Relaxed point defects in SrO2Tl2 (R-3m)

Each is one defect in a periodic cell, named by the atoms that it adds and removes. Nearby atoms may have rearranged, and its site needn't be the most stable one. Unless it was free, the lattice is the bulk crystal's, which may come from another functional.

Tl in place of one O atom (O19Sr10Tl21, charge +2, atomic moments summing to 0.4 μB), relaxed in r2SCAN+rVV10:
50
Lattice="8.993 -3.1153 0 -3.5972 2.0768 -9.1452 0 12.461 0" pbc="T T T"
O 5.443 1.02 -7.778
O 0.028 4.191 -7.795
O 3.602 4.217 -7.779
O -1.811 7.28 -7.774
O 1.799 7.3 -7.771
O 5.377 7.258 -7.78
O -0.045 10.35 -7.803
O 3.631 10.353 -7.808
O -1.816 13.458 -7.797
Tl 5.335 9.237 -6.259
Tl 1.783 9.351 -6.251
Tl -0.476 12.157 -6.268
Tl 4.126 -0.284 -6.233
Tl -1.645 3.103 -6.218
Tl 5.385 3.099 -6.228
Tl 1.817 3.698 -6.235
Tl 3.629 6.339 -6.248
Tl -0.035 6.359 -6.247
Tl -1.865 9.227 -6.245
Tl 1.809 1.034 -5.009
Tl -0.017 8.293 -3.064
Tl 7.187 2.086 -3.009
Tl 1.798 5.204 -3.019
Tl 5.388 5.213 -3.044
Tl 3.603 8.293 -3.027
Tl 7.185 8.317 -3.012
Tl 5.397 -1.041 -2.933
Tl -0.115 2.136 -2.851
Tl 3.717 2.117 -2.862
Tl 1.837 11.291 -2.884
O 3.591 4.15 -1.493
O 7.198 4.151 -1.536
O 1.797 7.256 -1.529
O 5.389 7.283 -1.484
O 0.005 10.384 -1.514
O 1.835 1.036 -1.449
O 5.4 1.008 -1.36
O -0.034 4.135 -1.432
O 3.627 10.401 -1.375
O 7.153 -2.033 -1.35
Sr 3.526 0.038 -0.055
Sr 5.416 3.172 -0.083
Sr 0 6.241 -0.083
Sr 3.587 6.22 -0.082
Sr 7.194 6.219 -0.101
Sr 5.392 9.246 -0.072
Sr 1.769 9.299 -0.103
Sr 0.02 12.44 -0.092
Sr 7.249 0.052 -0.01
Sr 1.811 3.128 -0.033

Tl in place of one O atom (O19Sr10Tl21, charge +4, atomic moments summing to 0.8 μB), relaxed in r2SCAN+rVV10:
50
Lattice="8.993 -3.1153 0 -3.5972 2.0768 -9.1452 0 12.461 0" pbc="T T T"
Sr -1.787 5.191 -9.089
O 1.81 7.333 -7.769
O 5.368 7.266 -7.785
O -0.003 10.41 -7.833
O 3.612 10.407 -7.821
O -1.772 13.411 -7.773
O 5.373 0.998 -7.733
O 0.077 4.135 -7.723
O 3.558 4.166 -7.743
O -1.805 7.293 -7.738
Tl 5.339 9.221 -6.266
Tl 1.792 9.385 -6.274
Tl -0.419 12.138 -6.304
Tl 4.082 -0.293 -6.244
Tl -1.613 3.071 -6.167
Tl 5.36 3.079 -6.188
Tl 1.843 3.704 -6.202
Tl -0.019 6.398 -6.208
Tl 3.619 6.376 -6.244
Tl -1.885 9.223 -6.24
Tl 1.807 1.042 -4.873
Tl 5.412 5.212 -3.066
Tl -0.011 8.262 -3.087
Tl 3.583 8.264 -3.09
Tl 7.211 8.323 -3.06
Tl 5.363 -0.996 -2.988
Tl 7.187 2.121 -3.033
Tl 1.8 5.162 -2.991
Tl 1.819 11.328 -2.858
Tl -0.085 2.144 -2.812
Tl 3.668 2.13 -2.803
O 1.784 7.191 -1.554
O 0.055 10.412 -1.557
O 3.574 4.097 -1.483
O 7.2 4.146 -1.536
O 5.41 7.283 -1.539
O 7.174 -1.993 -1.421
O 1.834 1.048 -1.393
O 5.354 1.04 -1.399
O -0.019 4.087 -1.424
O 3.581 10.433 -1.444
Sr 5.395 9.24 -0.187
Sr 3.514 0.037 -0.056
Sr 7.24 0.066 -0.052
Sr 5.421 3.187 -0.067
Sr -0.012 6.224 -0.067
Sr 3.597 6.221 -0.088
Sr 7.204 6.23 -0.125
Sr 1.77 9.265 -0.133
Sr 0.025 12.442 -0.076

Tl in place of one O atom (O19Sr10Tl21, charge -2, atomic moments summing to 0.5 μB), relaxed in r2SCAN+rVV10:
50
Lattice="8.993 -3.1153 0 -3.5972 2.0768 -9.1452 0 12.461 0" pbc="T T T"
Sr 1.744 11.341 -9.13
Sr 5.376 11.409 -9.137
O 3.675 4.197 -7.861
O 0.001 4.281 -7.854
O -1.854 7.232 -7.914
O 5.414 7.194 -7.887
O 3.514 10.319 -7.863
O -1.787 13.574 -7.852
O 5.517 1.054 -7.812
O 1.769 7.307 -7.768
O -0.071 10.286 -7.786
Tl 1.874 1.061 -6.42
Tl 5.375 3.03 -6.316
Tl -0.076 6.352 -6.255
Tl -1.861 9.24 -6.272
Tl 1.784 9.444 -6.251
Tl -1.58 3.033 -6.241
Tl 1.898 3.864 -6.082
Tl 3.569 6.446 -6.142
Tl 4.206 -0.549 -6.01
Tl -0.621 12.196 -6.038
Tl 5.353 9.036 -5.925
Tl -0.012 2.011 -3.038
Tl 7.163 2.036 -3.023
Tl 3.618 2.063 -3.039
Tl 1.775 5.237 -2.978
Tl 5.378 5.217 -3.044
Tl -0.007 8.346 -3.022
Tl 3.547 8.358 -2.969
Tl 1.825 11.418 -3.003
Tl 5.465 -1.052 -2.857
Tl 7.176 8.294 -2.88
O 7.164 4.171 -1.552
O 1.823 1.01 -1.502
O -0.031 4.112 -1.525
O 3.617 4.16 -1.534
O 1.801 7.32 -1.475
O -0.012 10.379 -1.45
O 5.437 1.022 -1.376
O 5.356 7.265 -1.436
O 3.643 10.437 -1.368
O 7.138 -2.077 -1.306
Sr 1.811 3.115 -0.113
Sr 5.424 3.15 -0.059
Sr -0.003 6.247 -0.118
Sr 3.572 6.213 -0.065
Sr 7.284 0.031 -0.002
Sr 3.569 0.074 -0.023
Sr 7.198 6.208 -0.026
Sr 1.782 9.381 -0.01

Tl in place of one Sr atom (O20Sr9Tl21, charge +1), relaxed in r2SCAN+rVV10:
50
Lattice="8.993 -3.1153 0 -3.5972 2.0768 -9.1452 0 12.461 0" pbc="T T T"
Sr 3.603 2.047 -9.142
Sr -0.024 2.079 -9.135
Sr 1.815 5.196 -9.139
O 5.391 0.878 -7.782
O 3.74 10.47 -7.792
O -1.94 13.583 -7.789
O 1.791 1.017 -7.726
O 3.618 4.129 -7.722
O 0.003 4.161 -7.719
O -1.809 7.239 -7.72
O 1.816 7.292 -7.729
O 5.417 7.279 -7.726
O 0.023 10.393 -7.731
Tl 3.625 -0.014 -6.204
Tl -1.803 3.112 -6.196
Tl 1.807 3.111 -6.197
Tl 5.405 3.139 -6.202
Tl 0.004 6.218 -6.205
Tl 3.609 6.238 -6.203
Tl 1.803 9.327 -6.218
Tl -1.794 9.355 -6.211
Tl 5.411 9.355 -6.198
Tl 0.032 12.453 -6.214
Tl -0.01 2.065 -2.954
Tl -0.003 8.279 -2.95
Tl 3.597 8.307 -2.957
Tl 7.202 8.308 -2.959
Tl 5.372 -1.034 -2.941
Tl 3.601 2.093 -2.935
Tl 7.196 2.064 -2.938
Tl 1.793 5.182 -2.945
Tl 5.397 5.201 -2.947
Tl 1.778 11.434 -2.946
O 7.342 -2.165 -1.361
O 1.661 0.951 -1.36
O 5.379 1.025 -1.421
O -0.015 4.139 -1.425
O 3.588 4.127 -1.421
O 7.211 4.182 -1.43
O 1.784 7.292 -1.428
O 5.399 7.257 -1.432
O 3.612 10.401 -1.427
O 0.01 10.54 -1.371
Tl 0.004 -0.002 -0.003
Sr 1.778 3.085 -0.002
Sr 0.003 6.228 -0.003
Sr 3.587 6.221 -0.011
Sr 7.222 6.259 -0.002
Sr 5.425 9.34 -0.016
Sr 1.8 9.375 -0.008

Tl in place of one Sr atom (O20Sr9Tl21, charge -1), loosely relaxed in r2SCAN+rVV10:
50
Lattice="8.993 -3.1153 0 -3.5972 2.0768 -9.1452 0 12.461 0" pbc="T T T"
Sr -1.811 11.452 -9.142
O 1.824 1.054 -7.751
O -0.013 4.128 -7.735
O 3.591 4.165 -7.732
O 1.803 7.249 -7.729
O -1.767 7.288 -7.748
O 5.397 7.264 -7.727
O -0.001 10.376 -7.737
O 5.401 1.207 -7.596
O 3.461 10.298 -7.592
O -1.647 13.407 -7.576
Tl 3.614 0.004 -6.191
Tl -1.806 3.099 -6.189
Tl 1.809 3.096 -6.224
Tl 5.406 3.167 -6.179
Tl -0.008 6.211 -6.212
Tl 3.595 6.238 -6.209
Tl -1.78 9.349 -6.205
Tl 1.769 9.319 -6.168
Tl 5.402 9.351 -6.185
Tl 0.076 12.423 -6.184
Tl 5.325 -1.005 -2.974
Tl -0.003 2.066 -2.966
Tl 3.633 2.1 -2.983
Tl -0.005 8.248 -2.975
Tl 7.209 8.322 -2.959
Tl 1.788 11.418 -2.958
Tl 7.183 2.072 -2.94
Tl 1.81 5.184 -2.941
Tl 5.409 5.207 -2.94
Tl 3.594 8.321 -2.928
O 7.046 -1.985 -1.572
O 1.94 1.124 -1.558
O 0.003 10.207 -1.561
O 5.401 1.04 -1.414
O 7.169 4.135 -1.404
O 0.009 4.154 -1.426
O 3.6 4.171 -1.421
O 1.811 7.256 -1.415
O 5.417 7.289 -1.418
O 3.58 10.365 -1.403
Tl 0.003 0 -0.006
Sr 3.564 -0.015 -0.007
Sr 7.216 -0.026 -0.008
Sr 1.788 3.092 -0.004
Sr 5.387 3.102 -0.002
Sr 0 6.228 -0.004
Sr 3.616 6.24 -0.004
Sr 7.214 6.252 -0.001
Sr 5.432 9.354 0.001
